Relaxed structures: Y2Ni6B

Films of Y2Ni6B with (111) faces were cut to different thicknesses. Each has the bulk's composition, and bare surfaces. Indices refer to the conventional cell of the ordered crystal (Fm-3m). The in-plane lattice was held at the bulk's, and all atoms relaxed.

Y2Ni6B (Fm-3m), relaxed in PBEsol:
{"group": "Fm-3m", "cell": {"a": 7.724}, "sites": [["B", "4a", 0, 0, 0], ["Ni", "24e", 0, 0, 0.2614], ["Y", "8c", 0.25, 0.25, 0.25]]}

Y2Ni6B (Fm-3m), relaxed in r2SCAN+rVV10:
{"group": "Fm-3m", "cell": {"a": 7.743}, "sites": [["B", "4a", 0, 0, 0], ["Ni", "24e", 0, 0, 0.2613], ["Y", "8c", 0.25, 0.25, 0.25]]}

The (111) surface of Y2Ni6B (Fm-3m), 4.5 Å film, relaxed in r2SCAN:
9
Lattice="5.4954 0 0 -2.7477 4.7591 0 0 0 15.3311" pbc="T T F"
Y 0 0 6.181
Ni -1.216 2.471 6.775
Ni 1.216 2.471 6.775
Ni 0 4.577 6.775
B 2.748 1.586 7.666
Ni 1.216 0.702 8.556
Ni 4.279 0.702 8.556
Ni 2.748 3.355 8.556
Y 0 3.173 9.15

The (111) surface of Y2Ni6B (Fm-3m), 4.5 Å film, relaxed in PBEsol:
9
Lattice="5.4616 0 0 -2.7308 4.7299 0 0 0 15.3311" pbc="T T F"
Y 0 0 6.209
Ni -1.215 2.452 6.763
Ni 1.215 2.452 6.763
Ni 0 4.556 6.763
B 2.731 1.577 7.666
Ni 1.215 0.701 8.568
Ni 4.247 0.701 8.568
Ni 2.731 3.327 8.568
Y 0 3.153 9.122

The (111) surface of Y2Ni6B (Fm-3m), 4.5 Å film, relaxed in r2SCAN+rVV10:
9
Lattice="5.4754 0 0 -2.7377 4.7418 0 0 0 15.3311" pbc="T T F"
Y 0 0 6.172
Ni -1.212 2.461 6.774
Ni 1.212 2.461 6.774
Ni 0 4.561 6.774
B 2.738 1.581 7.666
Ni 1.212 0.7 8.557
Ni 4.263 0.7 8.557
Ni 2.738 3.342 8.557
Y 0 3.161 9.159

The (111) surface of Y2Ni6B (Fm-3m), 8.9 Å film, relaxed in r2SCAN:
18
Lattice="5.4954 0 0 -2.7477 4.7591 0 0 0 19.7907" pbc="T T F"
Y 0 0 6.25
Ni -1.293 2.427 6.689
Ni 1.293 2.427 6.689
Ni 0 4.665 6.689
B 2.748 1.586 7.725
Ni 1.248 0.721 8.766
Ni 4.247 0.721 8.766
Ni 2.748 3.318 8.766
Y 0 3.173 8.883
Y 2.748 1.586 10.907
Ni 0 1.442 11.025
Ni -1.499 4.038 11.025
Ni 1.499 4.038 11.025
B 0 3.173 12.066
Ni 2.748 0.094 13.102
Ni 1.455 2.333 13.102
Ni 4.04 2.333 13.102
Y 0 0 13.541

The (111) surface of Y2Ni6B (Fm-3m), 8.9 Å film, relaxed in PBEsol:
18
Lattice="5.4616 0 0 -2.7308 4.7299 0 0 0 19.7907" pbc="T T F"
Y 0 0 6.291
Ni -1.285 2.412 6.694
Ni 1.285 2.412 6.694
Ni 0 4.636 6.694
B 2.731 1.577 7.735
Ni 1.243 0.718 8.779
Ni 4.218 0.718 8.779
Ni 2.731 3.294 8.779
Y 0 3.153 8.881
Y 2.731 1.577 10.909
Ni 0 1.436 11.012
Ni -1.488 4.012 11.012
Ni 1.488 4.012 11.012
B 0 3.153 12.055
Ni 2.731 0.093 13.097
Ni 1.446 2.318 13.097
Ni 4.015 2.318 13.097
Y 0 0 13.5

The (111) surface of Y2Ni6B (Fm-3m), 8.9 Å film, relaxed in r2SCAN+rVV10:
18
Lattice="5.4754 0 0 -2.7377 4.7418 0 0 0 19.7907" pbc="T T F"
Y 0 0 6.25
Ni -1.287 2.418 6.696
Ni 1.287 2.418 6.696
Ni 0 4.647 6.696
B 2.738 1.581 7.734
Ni 1.242 0.717 8.771
Ni 4.233 0.717 8.771
Ni 2.738 3.307 8.771
Y 0 3.161 8.888
Y 2.738 1.581 10.902
Ni 0 1.434 11.02
Ni -1.495 4.025 11.02
Ni 1.496 4.025 11.02
B 0 3.161 12.057
Ni 2.738 0.095 13.095
Ni 1.451 2.324 13.095
Ni 4.025 2.324 13.095
Y 0 0 13.541

The (111) surface of Y2Ni6B (Fm-3m), 13.4 Å film, relaxed in r2SCAN:
27
Lattice="5.4954 0 0 -2.7477 4.7591 0 0 0 24.2502" pbc="T T F"
Y 0 0 6.249
Ni -1.316 2.413 6.66
Ni 1.316 2.413 6.66
Ni 0 4.692 6.66
B 2.748 1.586 7.731
Ni 1.255 0.725 8.8
Ni 4.24 0.725 8.8
Y 0 3.173 8.821
Ni 2.748 3.31 8.8
Y 2.748 1.586 10.948
Ni 0 1.499 11.002
Ni -1.45 4.01 11.002
Ni 1.45 4.01 11.002
B 0 3.173 12.125
Ni 2.748 0.088 13.248
Ni 1.45 2.336 13.248
Ni 4.046 2.336 13.248
Y 0 0 13.302
Ni 1.493 0.862 15.45
Ni 4.003 0.862 15.45
Ni 2.748 3.036 15.45
Y 0 3.173 15.429
B 0 0 16.519
Ni 0 1.653 17.59
Ni -1.316 3.933 17.59
Ni 1.316 3.933 17.59
Y 2.748 1.586 18.001

The (111) surface of Y2Ni6B (Fm-3m), 13.4 Å film, relaxed in PBEsol:
27
Lattice="5.4616 0 0 -2.7308 4.7299 0 0 0 24.2502" pbc="T T F"
Y 0 0 6.304
Ni -1.306 2.399 6.678
Ni 1.306 2.399 6.678
Ni 0 4.661 6.678
B 2.731 1.577 7.752
Ni 1.25 0.722 8.824
Ni 4.211 0.722 8.824
Y 0 3.153 8.834
Ni 2.731 3.286 8.824
Ni 0 1.489 11.003
Y 2.731 1.577 10.96
Ni -1.442 3.986 11.003
Ni 1.442 3.986 11.003
B 0 3.153 12.125
Ni 2.731 0.088 13.247
Ni 1.442 2.321 13.247
Ni 4.02 2.321 13.247
Y 0 0 13.29
Ni 1.48 0.855 15.426
Ni 3.981 0.855 15.426
Ni 2.731 3.02 15.426
Y 0 3.153 15.416
B 0 0 16.498
Ni 0 1.645 17.572
Ni -1.306 3.907 17.572
Ni 1.306 3.907 17.572
Y 2.731 1.577 17.946

The (111) surface of Y2Ni6B (Fm-3m), 13.4 Å film, relaxed in r2SCAN+rVV10:
27
Lattice="5.4754 0 0 -2.7377 4.7418 0 0 0 24.2502" pbc="T T F"
Y 0 0 6.255
Ni -1.31 2.405 6.675
Ni 1.31 2.405 6.675
Ni 0 4.674 6.675
B 2.738 1.581 7.746
Ni 1.249 0.721 8.813
Ni 4.226 0.721 8.813
Y 0 3.161 8.834
Ni 2.738 3.3 8.813
Ni 0 1.491 11.004
Y 2.738 1.581 10.952
Ni -1.446 3.996 11.004
Ni 1.446 3.996 11.004
B 0 3.161 12.125
Ni 2.738 0.089 13.247
Ni 1.446 2.326 13.247
Ni 4.029 2.326 13.247
Y 0 0 13.299
Ni 1.489 0.859 15.437
Ni 3.987 0.859 15.437
Ni 2.738 3.023 15.437
Y 0 3.161 15.417
B 0 0 16.504
Ni 0 1.649 17.576
Ni -1.31 3.917 17.576
Ni 1.31 3.917 17.576
Y 2.738 1.581 17.995

The (111) surface of Y2Ni6B (Fm-3m), 17.8 Å film, relaxed in r2SCAN:
36
Lattice="5.4954 0 0 -2.7477 4.7591 0 0 0 28.7098" pbc="T T F"
Y 0 0 6.25
Ni -1.32 2.411 6.661
Ni 1.32 2.411 6.661
Ni 0 4.697 6.661
B 2.748 1.586 7.739
Ni 1.255 0.724 8.809
Ni 4.241 0.724 8.809
Y 0 3.173 8.82
Ni 2.748 3.31 8.809
Ni 0 1.505 11.007
Y 2.748 1.586 10.956
Ni -1.444 4.007 11.007
Ni 1.444 4.007 11.007
B 0 3.173 12.139
Y 0 0 13.274
Ni 2.748 0.089 13.274
Ni 1.451 2.335 13.274
Ni 4.045 2.335 13.274
Ni 1.451 0.838 15.436
Ni 4.045 0.838 15.436
Ni 2.748 3.084 15.436
Y 0 3.173 15.436
B 0 0 16.57
Ni 0 1.668 17.703
Ni -1.303 3.925 17.703
Ni 1.303 3.925 17.703
Y 2.748 1.586 17.754
Y 0 0 19.89
Ni -1.255 2.448 19.9
Ni 1.255 2.448 19.9
Ni 0 4.621 19.9
B 2.748 1.586 20.971
Ni 1.32 0.762 22.049
Ni 4.175 0.762 22.049
Ni 2.748 3.235 22.049
Y 0 3.173 22.459

The (111) surface of Y2Ni6B (Fm-3m), 17.8 Å film, relaxed in PBEsol:
36
Lattice="5.4616 0 0 -2.7308 4.7299 0 0 0 28.7098" pbc="T T F"
Y 0 0 6.319
Ni -1.308 2.398 6.693
Ni 1.308 2.398 6.693
Ni 0 4.664 6.693
B 2.731 1.577 7.771
Ni 1.25 0.722 8.846
Ni 4.211 0.722 8.846
Y 0 3.153 8.848
Ni 2.731 3.286 8.846
Ni 0 1.493 11.021
Y 2.731 1.577 10.98
Ni -1.437 3.983 11.021
Ni 1.437 3.983 11.021
B 0 3.153 12.151
Y 0 0 13.279
Ni 2.731 0.089 13.282
Ni 1.443 2.32 13.282
Ni 4.019 2.32 13.282
Ni 1.443 0.833 15.427
Ni 4.019 0.833 15.427
Ni 2.731 3.064 15.427
Y 0 3.153 15.431
B 0 0 16.559
Y 2.731 1.577 17.73
Ni 0 1.66 17.688
Ni -1.293 3.9 17.688
Ni 1.293 3.9 17.688
Y 0 0 19.862
Ni -1.25 2.431 19.864
Ni 1.25 2.431 19.864
Ni 0 4.597 19.864
B 2.731 1.577 20.939
Ni 1.308 0.755 22.017
Ni 4.153 0.755 22.017
Ni 2.731 3.219 22.017
Y 0 3.153 22.391

The (111) surface of Y2Ni6B (Fm-3m), 17.8 Å film, relaxed in r2SCAN+rVV10:
36
Lattice="5.4754 0 0 -2.7377 4.7418 0 0 0 28.7098" pbc="T T F"
Y 0 0 6.263
Ni -1.313 2.403 6.682
Ni 1.313 2.403 6.682
Ni 0 4.678 6.682
B 2.738 1.581 7.759
Ni 1.249 0.721 8.828
Ni 4.226 0.721 8.828
Y 0 3.161 8.838
Ni 2.738 3.3 8.828
Ni 0 1.498 11.014
Y 2.738 1.581 10.967
Ni -1.441 3.993 11.014
Ni 1.441 3.993 11.014
B 0 3.161 12.145
Y 0 0 13.276
Ni 2.738 0.09 13.279
Ni 1.447 2.326 13.279
Ni 4.029 2.326 13.279
Ni 1.447 0.835 15.431
Ni 4.029 0.835 15.431
Ni 2.738 3.071 15.431
Y 0 3.161 15.433
B 0 0 16.564
Y 2.738 1.581 17.743
Ni 0 1.664 17.696
Ni -1.297 3.91 17.696
Ni 1.297 3.91 17.696
Y 0 0 19.872
Ni -1.249 2.44 19.882
Ni 1.249 2.44 19.882
Ni 0 4.603 19.882
B 2.738 1.581 20.951
Ni 1.313 0.758 22.028
Ni 4.162 0.758 22.028
Ni 2.738 3.225 22.028
Y 0 3.161 22.447
